Relaxed structures from a DFT study of S on C's site next to vanadium (V, which isn't a vacancy) on Si's site in SiC (P63mc); 4H polytype

They can include metastable forms, forms that only their symmetry keeps from distorting, and reference structures, such as a clean host or a free molecule. Many lattices were held, and may come from another functional. Learned potentials proposed many of the starting structures, and made any amorphous part.

A supercell with the defect (47 C, 1 S, 47 Si and 1 V atoms, charge +2, net moment 1 μB), relaxed in HSE06:
96
Lattice="9.2337 5.3311 0 -9.2337 5.3311 0 0 5.3311 10.0772" pbc="T T T"
S -1.536 2.657 1.691
C 1.574 2.667 1.881
C -6.151 5.327 1.885
C 3.074 5.327 1.885
C 6.142 5.296 1.89
C -3.096 5.361 1.889
C 0.019 5.362 1.889
C -4.614 7.993 1.889
C -1.539 8 1.893
C 1.536 7.994 1.889
C 4.582 7.999 1.881
C 0.015 10.627 1.89
Si -4.624 4.445 2.528
Si 1.547 4.445 2.528
Si 4.592 4.417 2.525
Si -6.124 7.097 2.521
Si -3.082 7.14 2.535
Si 0.006 7.14 2.534
Si 3.049 7.097 2.521
Si 1.566 9.747 2.525
Si -1.538 9.758 2.541
Si 0.201 1.663 2.574
Si -1.538 4.667 2.575
Si 5.958 6.996 2.574
C 1.543 4.439 4.412
C -1.538 4.452 4.414
C -6.154 7.102 4.408
C -3.071 7.113 4.439
C -0.004 7.113 4.439
C 3.079 7.102 4.408
C 6.147 7.105 4.41
C -4.619 9.77 4.413
C -1.538 9.767 4.441
C 1.544 9.77 4.413
C 4.615 9.771 4.412
C 0.012 12.435 4.41
Si -3.096 5.332 5.04
Si 0.02 5.332 5.04
Si 3.08 5.331 5.041
Si -7.678 8.002 5.046
Si -4.627 7.996 5.036
Si 1.551 7.996 5.036
Si 4.602 8.002 5.045
Si 7.696 7.996 5.02
Si -3.084 10.656 5.041
Si 0.008 10.656 5.04
Si 3.077 10.662 5.041
Si -1.538 7.996 5.08
C 0.016 5.317 6.917
C -4.639 7.992 6.913
C 1.562 7.992 6.913
C 4.616 7.997 6.921
C 6.139 10.648 6.917
C -6.156 10.663 6.926
C -3.085 10.687 6.909
C 0.007 10.688 6.908
C 3.078 10.663 6.926
C -1.539 13.329 6.906
C 1.54 13.329 6.922
C -1.539 8.004 7.062
Si -1.54 6.13 7.512
Si -3.168 8.941 7.534
Si 0.089 8.942 7.531
Si -1.54 11.557 7.548
Si 1.546 6.221 7.554
Si -6.169 8.891 7.557
Si 3.09 8.891 7.558
Si 6.15 8.87 7.552
Si -4.628 11.562 7.556
Si 1.549 11.563 7.556
Si 4.608 11.553 7.555
Si 0.004 14.201 7.553
C -1.539 6.057 9.424
C 1.539 6.221 9.45
V -1.533 7.94 9.392
C 6.148 8.862 9.447
C -3.201 8.962 9.399
C 0.127 8.965 9.399
C -4.628 11.565 9.449
C -1.539 11.556 9.446
C 1.551 11.567 9.449
C 4.615 11.552 9.45
C 0.006 14.194 9.447
C -6.175 8.889 9.451
C 3.099 8.889 9.45
Si 1.572 7.998 10.063
Si 4.616 7.993 10.071
Si 6.118 10.621 10.071
Si -6.151 10.66 10.069
Si -3.09 10.694 10.065
Si 0.014 10.697 10.065
Si 3.075 10.661 10.068
Si -1.539 13.328 10.072
Si 1.54 13.325 10.071
Si 4.586 13.329 10.063
Si 0.037 15.952 10.071

A supercell with the defect (47 C, 1 S, 47 Si and 1 V atoms, charge +2, net moment 1 μB), relaxed in PBEsol:
96
Lattice="9.2337 5.3311 0 -9.2337 5.3311 0 0 5.3311 10.0772" pbc="T T T"
S -1.535 2.657 1.646
C 1.574 2.669 1.881
C -6.152 5.327 1.885
C 3.075 5.327 1.885
C 6.145 5.296 1.89
C -3.098 5.361 1.889
C 0.02 5.361 1.889
C -4.614 7.993 1.889
C -1.539 7.999 1.892
C 1.536 7.994 1.89
C 4.582 8.001 1.881
C 0.012 10.626 1.89
Si -4.624 4.445 2.528
Si 1.548 4.445 2.528
Si 4.593 4.418 2.526
Si -6.126 7.097 2.522
Si -3.081 7.139 2.537
Si 0.004 7.139 2.536
Si 3.05 7.097 2.522
Si 1.565 9.749 2.526
Si -1.538 9.757 2.542
Si 0.193 1.669 2.571
Si -1.538 4.658 2.57
Si 5.967 7.002 2.57
C -1.538 4.449 4.413
C 1.544 4.44 4.413
C -6.154 7.103 4.409
C -3.07 7.113 4.44
C -0.005 7.113 4.44
C 3.079 7.102 4.409
C 6.15 7.107 4.409
C -4.618 9.77 4.413
C -1.537 9.766 4.441
C 1.543 9.77 4.414
C 4.614 9.771 4.412
C 0.01 12.437 4.41
Si -3.096 5.332 5.039
Si 0.018 5.332 5.039
Si 3.08 5.331 5.042
Si -7.679 8.002 5.046
Si -4.626 7.996 5.037
Si 1.55 7.996 5.037
Si 4.604 8.002 5.044
Si 7.696 7.996 5.022
Si -3.083 10.657 5.04
Si 0.008 10.657 5.04
Si 3.077 10.662 5.042
Si -1.538 7.996 5.084
C 0.015 5.317 6.919
C -4.639 7.99 6.914
C 1.56 7.991 6.916
C 4.615 7.997 6.921
C 6.138 10.648 6.917
C -6.156 10.662 6.926
C -3.084 10.688 6.91
C 0.005 10.689 6.909
C 3.077 10.662 6.927
C -1.539 13.329 6.908
C 1.539 13.329 6.922
C -1.54 8.005 7.059
Si -1.541 6.132 7.515
Si -3.166 8.939 7.536
Si 0.085 8.94 7.533
Si -1.541 11.558 7.549
Si 1.546 6.221 7.556
Si -6.169 8.891 7.559
Si 3.09 8.891 7.559
Si 6.149 8.87 7.553
Si -4.628 11.561 7.556
Si 1.547 11.562 7.557
Si 4.607 11.552 7.556
Si 0.003 14.201 7.554
C -1.54 6.055 9.428
V -1.529 7.941 9.368
C 6.147 8.862 9.447
C -3.197 8.961 9.404
C 0.125 8.967 9.405
C -4.628 11.563 9.449
C -1.54 11.557 9.447
C 1.551 11.567 9.449
C 0.007 14.194 9.448
C 1.54 6.221 9.45
C -6.173 8.888 9.451
C 3.098 8.888 9.45
C 4.614 11.552 9.451
Si 1.571 7.995 10.066
Si 4.616 7.993 10.073
Si 6.117 10.623 10.072
Si -6.151 10.66 10.07
Si -3.089 10.694 10.067
Si 0.012 10.701 10.067
Si 3.074 10.66 10.069
Si -1.539 13.329 10.072
Si 1.54 13.325 10.073
Si 4.589 13.328 10.066
Si 0.038 15.954 10.072

A supercell with the defect (47 C, 1 S, 47 Si and 1 V atoms, charge +2, net moment 1 μB), relaxed in RPBE:
96
Lattice="9.2337 5.3311 0 -9.2337 5.3311 0 0 5.3311 10.0772" pbc="T T T"
S -1.536 2.657 1.669
C 1.575 2.67 1.88
C -6.152 5.327 1.885
C 3.075 5.327 1.884
C 6.145 5.296 1.89
C -3.098 5.361 1.889
C 0.021 5.362 1.889
C -4.614 7.993 1.889
C -1.539 7.999 1.892
C 1.536 7.994 1.889
C 4.582 8.001 1.881
C 0.012 10.626 1.89
Si -4.624 4.445 2.528
Si 1.548 4.445 2.528
Si 4.593 4.418 2.526
Si -6.126 7.097 2.522
Si -3.081 7.139 2.536
Si 0.005 7.139 2.536
Si 3.05 7.097 2.522
Si 1.565 9.749 2.526
Si -1.538 9.757 2.542
Si 0.197 1.667 2.573
Si -1.539 4.662 2.573
Si 5.963 6.999 2.573
C -1.538 4.45 4.415
C 1.544 4.44 4.412
C -6.154 7.102 4.409
C -3.071 7.113 4.439
C -0.004 7.113 4.439
C 3.079 7.102 4.409
C 6.149 7.106 4.41
C -4.618 9.77 4.413
C -1.537 9.767 4.44
C 1.543 9.77 4.414
C 4.615 9.771 4.412
C 0.011 12.437 4.411
Si -3.096 5.332 5.039
Si 0.019 5.332 5.039
Si 3.08 5.331 5.042
Si -7.679 8.002 5.046
Si -4.626 7.996 5.036
Si 1.55 7.996 5.036
Si 4.603 8.002 5.045
Si 7.696 7.996 5.022
Si -3.084 10.657 5.04
Si 0.008 10.657 5.04
Si 3.077 10.662 5.042
Si -1.538 7.996 5.082
C 0.016 5.317 6.918
C -4.64 7.99 6.913
C 1.561 7.99 6.914
C 4.615 7.997 6.921
C 6.138 10.648 6.917
C -6.156 10.662 6.926
C -3.084 10.688 6.909
C 0.005 10.689 6.909
C 3.077 10.662 6.927
C -1.539 13.329 6.907
C 1.539 13.329 6.922
C -1.54 8.005 7.054
Si -1.541 6.131 7.512
Si -3.166 8.939 7.534
Si 0.086 8.94 7.532
Si -1.54 11.558 7.549
Si 1.546 6.221 7.556
Si -6.169 8.891 7.558
Si 3.09 8.891 7.559
Si 6.15 8.87 7.553
Si -4.628 11.562 7.556
Si 1.548 11.563 7.557
Si 4.607 11.552 7.556
Si 0.004 14.201 7.554
C -1.54 6.047 9.426
C 1.539 6.221 9.45
V -1.53 7.94 9.381
C 3.099 8.889 9.45
C 6.147 8.86 9.447
C -3.204 8.965 9.402
C 0.132 8.97 9.403
C -4.629 11.564 9.449
C -1.54 11.556 9.446
C 1.552 11.568 9.449
C 0.007 14.192 9.448
C -6.175 8.889 9.451
C 4.615 11.552 9.45
Si 1.573 7.997 10.065
Si 4.615 7.993 10.072
Si 6.116 10.62 10.071
Si -6.151 10.66 10.069
Si -3.09 10.695 10.067
Si 0.014 10.701 10.067
Si 3.075 10.66 10.068
Si -1.539 13.328 10.072
Si 1.54 13.325 10.073
Si 4.587 13.329 10.065
Si 0.038 15.952 10.071

A supercell with the defect (47 C, 1 S, 47 Si and 1 V atoms, charge +2, net moment 1 μB), relaxed in r2SCAN:
96
Lattice="9.2337 5.3311 0 -9.2337 5.3311 0 0 5.3311 10.0772" pbc="T T T"
S -1.538 2.658 1.685
C 1.574 2.668 1.88
C -6.151 5.327 1.884
C 3.074 5.327 1.884
C 6.142 5.297 1.888
C -3.095 5.362 1.887
C 0.018 5.363 1.888
C -4.614 7.994 1.887
C -1.539 8.001 1.891
C 1.537 7.994 1.887
C 4.583 7.999 1.88
C 0.015 10.628 1.888
Si -4.624 4.446 2.527
Si 1.547 4.446 2.527
Si 4.591 4.417 2.525
Si -6.125 7.098 2.521
Si -3.082 7.141 2.533
Si 0.005 7.141 2.533
Si 3.048 7.098 2.521
Si 1.565 9.748 2.525
Si -1.539 9.759 2.539
Si 0.197 1.666 2.572
Si -1.539 4.667 2.573
Si 5.959 6.997 2.572
C 1.542 4.441 4.413
C -1.539 4.454 4.413
C -6.155 7.104 4.408
C -3.073 7.115 4.438
C -0.004 7.115 4.438
C 3.077 7.104 4.409
C 6.146 7.105 4.408
C -4.62 9.771 4.413
C -1.539 9.769 4.439
C 1.543 9.771 4.413
C 4.615 9.772 4.412
C 0.01 12.437 4.409
Si -3.096 5.333 5.04
Si 0.019 5.333 5.04
Si 3.079 5.331 5.042
Si -7.679 8.002 5.045
Si -4.627 7.996 5.037
Si 1.55 7.996 5.037
Si 4.602 8.002 5.045
Si 7.695 7.996 5.02
Si -3.084 10.656 5.041
Si 0.007 10.656 5.041
Si 3.077 10.663 5.042
Si -1.539 7.997 5.077
C 0.016 5.317 6.918
C -4.638 7.991 6.914
C 1.561 7.991 6.914
C 4.617 7.997 6.921
C 6.141 10.648 6.917
C -6.156 10.663 6.926
C -3.084 10.687 6.909
C 0.007 10.687 6.909
C 3.079 10.662 6.926
C -1.539 13.328 6.906
C 1.54 13.328 6.921
C -1.539 8.005 7.056
Si -1.539 6.131 7.514
Si -3.164 8.938 7.535
Si 0.087 8.939 7.535
Si -1.539 11.556 7.548
Si 1.547 6.22 7.556
Si -6.168 8.889 7.559
Si 3.092 8.889 7.559
Si 6.152 8.869 7.553
Si -4.627 11.561 7.557
Si 1.55 11.561 7.557
Si 4.609 11.551 7.556
Si 0.005 14.2 7.553
C -1.539 6.05 9.424
V -1.536 7.941 9.4
C 6.15 8.861 9.447
C -3.208 8.967 9.399
C 0.132 8.967 9.4
C -4.629 11.565 9.449
C -1.539 11.554 9.446
C 1.552 11.565 9.449
C 0.007 14.192 9.447
C 1.54 6.22 9.45
C -6.177 8.887 9.451
C 3.1 8.887 9.451
C 4.616 11.551 9.45
Si 1.573 7.997 10.066
Si 6.119 10.62 10.072
Si -6.151 10.66 10.071
Si -3.091 10.695 10.067
Si 0.014 10.696 10.067
Si 3.075 10.66 10.071
Si -4.617 13.323 10.073
Si -1.539 13.328 10.073
Si 1.54 13.323 10.073
Si 4.585 13.329 10.065
Si 0.038 15.951 10.072
